Relaxed point defects in Ta3W (Immm)

Each is one defect in a periodic cell, named by the atoms that it adds and removes. Nearby atoms may have rearranged, and its site needn't be the most stable one. Unless it was free, the lattice is the bulk crystal's, which may come from another functional.

Te in place of one W atom (Ta36TeW11), relaxed in r2SCAN:
48
Lattice="-9.7727 0 0 -3.2576 -9.2449 0 0 -4.6225 9.2633" pbc="T T T"
Ta -6.507 -9.239 0.003
Te -11.395 -6.931 0.002
W -8.142 -6.934 0.002
W -4.878 -6.928 0.002
Ta -9.703 -4.554 0.004
Ta -6.512 -4.623 0.001
Ta -3.305 -4.54 0.002
W -8.133 -2.302 0.001
W -4.881 -2.309 0.002
W -1.63 -2.315 0.002
Ta -6.457 -0.078 0.001
Ta -0.058 -0.061 0
Ta -6.51 -6.931 2.246
Ta -9.765 -2.308 2.246
Ta -6.513 -2.308 2.248
Ta -3.252 -2.31 2.249
Ta -9.713 -6.935 2.302
Ta -3.306 -6.931 2.299
Ta -11.4 -9.242 2.393
Ta -8.136 -9.243 2.4
Ta -4.882 -9.237 2.399
Ta -8.134 -4.623 2.401
Ta -4.889 -4.621 2.401
Ta -1.616 -4.622 2.391
Ta -11.397 -11.552 4.631
W -9.765 -9.244 4.635
W -6.51 -9.242 4.633
W -3.255 -9.24 4.632
Ta -11.395 -6.932 4.636
W -9.768 -4.619 4.634
W -6.511 -4.618 4.634
W -3.252 -4.622 4.633
Ta -4.864 -2.31 4.616
Ta -1.64 -2.306 4.615
Ta -8.122 -6.933 4.652
Ta -4.899 -6.929 4.651
Ta -11.392 -9.242 6.874
Ta -8.138 -9.247 6.868
Ta -4.884 -9.241 6.867
Ta -8.146 -4.616 6.876
Ta -4.874 -4.619 6.865
Ta -1.628 -4.616 6.866
Ta -9.714 -11.553 6.967
Ta -6.509 -11.553 7.021
Ta -3.307 -11.549 6.966
Ta -9.77 -6.931 7.021
Ta -6.511 -6.929 7.018
Ta -3.25 -6.931 7.019
